Relaxed structures from a DFT study of one HF molecule in organosilicate glass (SiCOH) with two methyl groups to three Si (modelled as Si27C18O45H54)

They can include metastable forms, forms that only their symmetry keeps from distorting, and reference structures, such as a clean host or a free molecule. Many lattices were held, and may come from another functional. Learned potentials proposed many of the starting structures, and made any amorphous part.

A cell of the film with one added HF (18 C, 1 F, 55 H, 45 O and 27 Si atoms), relaxed in r2SCAN+rVV10:
146
Lattice="12.0639 -0.3809 0.3076 -0.384 12.4813 -0.1706 0.303 -0.1637 11.7878" pbc="T T T"
Si 1.305 8.994 -0.081
Si 3.978 2.196 0.307
Si 6.675 0.48 0.496
O 5.442 1.533 0.521
H 0.626 2.697 0.48
H 4.882 10.931 0.513
Si 7.526 5.021 0.625
O 8.931 8.87 0.593
H 6.613 10.555 0.589
O 11.606 11.814 0.574
O 2.293 8.101 0.85
O 2.84 1.171 0.863
O 1.321 5.638 0.927
O 0.243 9.734 0.916
C 5.846 11.274 0.902
Si 11.9 4.635 1.037
O 8.373 3.688 1.064
O 8.226 6.371 1.152
O 3.869 3.509 1.255
O 7.856 1.076 1.449
O 6.089 4.907 1.353
Si -0.014 11.226 1.489
O 3.799 6.116 1.592
Si 2.3 6.699 1.644
Si 8.633 7.806 1.793
Si 4.609 4.765 1.931
H 5.804 11.225 1.995
Si 8.342 2.446 2.106
O 1.364 11.783 2.143
H 10.964 7.323 2.343
Si 2.476 0.753 2.396
O 11.207 4.562 2.513
O 7.346 8.434 2.595
O 9.866 2.276 2.682
C 10.069 7.599 2.904
O 10.901 10.844 2.923
O 1.406 1.834 3.009
H 4.158 12.24 3.108
O 1.831 6.905 3.178
H 4.646 1.531 3.252
O 7.392 2.786 3.386
H 10.288 8.534 3.422
C 3.982 0.682 3.452
Si 10.543 3.508 3.515
O 4.659 4.543 3.545
H 9.886 6.823 3.652
O 5.742 6.87 3.984
Si 6.668 8.199 4.035
H 8.746 -0.098 4.094
H 8.209 10.653 4.23
Si 0.557 1.976 4.39
O 9.363 4.192 4.404
O 3.046 8.954 4.35
O 5.677 9.433 4.419
Si 10.533 11.38 4.418
H 3.722 0.725 4.512
Si 1.88 7.824 4.497
O 11.654 2.929 4.557
Si 5.452 5.429 4.648
C 8.714 11.565 4.56
Si 7.882 3.55 4.75
O 0.447 8.512 4.708
O 11.656 0.318 4.884
O 6.848 4.747 5.066
O 7.83 8.022 5.132
Si 4.302 9.394 5.301
O 11.132 10.333 5.499
H 3.089 11.485 5.596
H 8.414 11.758 5.594
H 2.371 3.012 5.677
O 2.257 6.913 5.801
C 1.619 2.239 5.868
O 4.557 5.596 5.983
H 4.797 11.717 6.014
H 8.77 1.713 6.141
H 11.159 3.398 6.083
Si 11.55 8.886 6.092
C 3.953 11.026 6.085
H 2.136 1.318 6.159
C 7.941 2.424 6.19
H 7.003 1.866 6.282
O 10.218 7.98 6.277
O 4.449 8.22 6.445
Si 8.618 8.013 6.55
Si 3.66 6.793 6.638
H 1.008 2.558 6.719
F 10.872 3.51 6.985
H 8.074 3.03 7.09
H 8.601 5.641 7.111
H 3.707 10.887 7.142
H 1.202 10.232 7.225
O 8.247 9.417 7.29
C 0.396 9.504 7.368
C 8.18 6.547 7.558
H 7.097 6.41 7.653
H 0.844 8.569 7.717
H 0.083 6.44 7.928
H 5.637 11.069 8.342
C 3.42 6.436 8.42
H 11.81 9.497 8.472
H 3.065 5.412 8.571
H 8.608 6.658 8.558
H 5.519 9.314 8.561
H 10.327 1.862 8.699
Si 7.85 10.09 8.706
O 8.559 11.566 8.738
H 12.105 -0.384 8.773
H 8.639 2.349 8.833
H 11.095 4.832 8.919
H 4.379 6.534 8.942
H 2.706 7.118 8.893
C 6.028 10.219 8.909
H 0.756 5.176 8.965
C 11.963 5.463 9.134
H 1.132 12.169 9.229
C 0.519 0.133 9.443
C 9.469 1.895 9.376
H 0.642 1.207 9.615
H 3.999 1.515 9.714
H 2.036 10.313 9.817
H 4.721 3.117 9.934
O 8.434 9.172 9.922
Si 9.015 0.255 10.048
H 5.78 10.381 9.961
H 8.608 4.94 10.087
H 9.72 2.558 10.212
H 2.986 2.884 10.207
H 7.152 3.947 10.244
C 3.971 2.423 10.327
H 7.035 5.72 10.271
O 10.312 7.385 10.36
H 3.524 9.538 10.37
C 7.64 4.866 10.589
Si 11.637 6.475 10.626
H 0.64 3.316 10.699
O 0.814 7.839 10.694
O 10.854 9.938 10.655
C 2.599 10.017 10.708
O 7.553 0.301 10.762
Si 9.708 8.807 10.843
Si 11.161 11.52 10.927
O 10.121 -0.181 11.17
H 2.865 10.922 11.265
C 0.257 3.202 11.719
O 11.341 5.504 11.906
H 11.344 2.333 11.966

A cell of the film with one added HF (18 C, 1 F, 55 H, 45 O and 27 Si atoms), relaxed in r2SCAN+rVV10:
146
Lattice="12.0639 -0.3809 0.3076 -0.384 12.4813 -0.1706 0.303 -0.1637 11.7878" pbc="T T T"
H 10.965 2.477 0.242
O -0.327 12.164 0.241
Si 4.001 2.245 0.314
C 11.933 2.979 0.316
Si 6.71 0.58 0.443
O 5.514 1.673 0.378
H 4.818 11.098 0.434
H 6.529 10.634 0.453
H 0.537 2.709 0.584
O 8.881 8.924 0.574
Si 7.488 5.05 0.657
O 2.313 8.023 0.744
O 2.976 1.077 0.798
O 0.271 9.659 0.845
C 5.808 11.379 0.808
O 1.24 5.621 0.955
O 8.375 3.76 1.141
Si 11.804 4.645 1.082
O 8.117 6.444 1.163
O 3.857 3.424 1.426
O 6.044 4.879 1.361
Si 0.117 11.159 1.429
O 7.834 1.145 1.479
O 3.746 6.046 1.607
Si 2.266 6.67 1.619
Si 8.566 7.875 1.784
H 5.792 11.301 1.899
Si 4.591 4.735 2.003
O 1.546 11.63 2.036
Si 8.345 2.496 2.159
Si 2.627 0.615 2.323
H 10.897 7.365 2.327
O 11.098 4.616 2.552
O 7.303 8.543 2.595
O 9.865 2.285 2.716
O 1.517 1.648 2.935
C 10.005 7.646 2.89
O 11.073 10.838 2.903
H 4.867 1.304 3.1
O 1.812 6.967 3.138
H 4.211 12.053 3.2
C 4.123 0.557 3.398
H 10.233 8.573 3.417
O 7.418 2.82 3.46
Si 10.585 3.48 3.574
O 4.697 4.595 3.621
H 9.817 6.864 3.631
H 8.918 -0.011 3.972
O 5.735 6.955 3.991
Si 6.63 8.306 4.038
H 8.288 10.742 4.067
Si 0.703 1.955 4.301
H 3.861 0.775 4.436
O 11.827 2.875 4.395
O 2.986 9.011 4.373
O 5.611 9.519 4.42
Si 10.629 11.356 4.37
C 8.818 11.624 4.436
Si 1.868 7.83 4.488
O 9.449 4.075 4.582
Si 5.519 5.51 4.678
O 0.41 8.451 4.738
Si 7.901 3.575 4.832
O 11.778 0.29 4.926
O 6.955 4.877 5.032
O 7.795 8.166 5.137
Si 4.244 9.46 5.316
H 2.532 3.026 5.524
O 11.139 10.306 5.486
H 8.488 11.813 5.463
H 3.007 11.537 5.639
O 2.303 6.884 5.747
C 1.784 2.26 5.756
O 4.659 5.67 6.039
H 4.721 11.789 6.011
H 2.304 1.356 6.087
Si 11.523 8.856 6.103
C 3.888 11.088 6.106
H 11.124 0.724 6.308
H 6.768 1.96 6.252
C 7.725 2.491 6.301
O 10.171 7.979 6.288
H 8.531 1.758 6.395
O 4.412 8.288 6.46
H 1.174 2.618 6.593
Si 3.676 6.83 6.639
Si 8.576 8.137 6.558
F 10.748 1.078 7.116
H 7.713 3.106 7.207
H 8.29 5.787 7.161
H 1.21 10.16 7.218
H 3.675 10.951 7.17
O 8.325 9.584 7.263
C 0.365 9.479 7.378
C 8.012 6.745 7.611
H 6.925 6.747 7.745
H 0.763 8.534 7.762
H 11.982 6.004 8.215
H 5.761 11.289 8.245
C 3.357 6.465 8.406
H 3.016 5.431 8.528
H 5.594 9.538 8.464
H 11.795 9.532 8.464
H 8.484 6.814 8.594
H 9.009 2.423 8.729
Si 7.931 10.252 8.686
H 12.122 -0.258 8.783
H 2.6 7.125 8.839
C 6.107 10.433 8.832
O 8.703 11.69 8.754
H 10.921 4.792 8.938
H 0.595 5.114 8.937
H 4.279 6.58 8.987
C 11.808 5.41 9.118
H 1.151 12.051 9.127
H 10.672 2.074 9.196
C 0.598 0.117 9.429
C 9.636 2.045 9.537
H 0.855 1.154 9.676
H 3.89 1.849 9.691
H 2.042 10.192 9.69
O 8.453 9.277 9.891
H 5.813 10.602 9.871
Si 9.157 0.361 10.081
H 4.611 3.422 10.073
H 8.582 4.996 10.12
H 7.195 3.907 10.282
H 6.958 5.67 10.288
H 3.533 9.441 10.272
C 3.888 2.673 10.413
H 9.532 2.71 10.402
H 2.895 3.135 10.405
O 10.262 7.413 10.367
C 7.618 4.861 10.618
Si 11.553 6.449 10.615
O 0.785 7.762 10.622
C 2.601 9.921 10.59
O 10.879 9.952 10.665
O 7.675 0.392 10.751
H 0.577 3.292 10.782
Si 9.694 8.858 10.835
Si 11.243 11.525 10.923
H 2.857 10.84 11.128
O 10.231 -0.13 11.216
Si 1.615 8.749 11.613
O 11.266 5.506 11.916
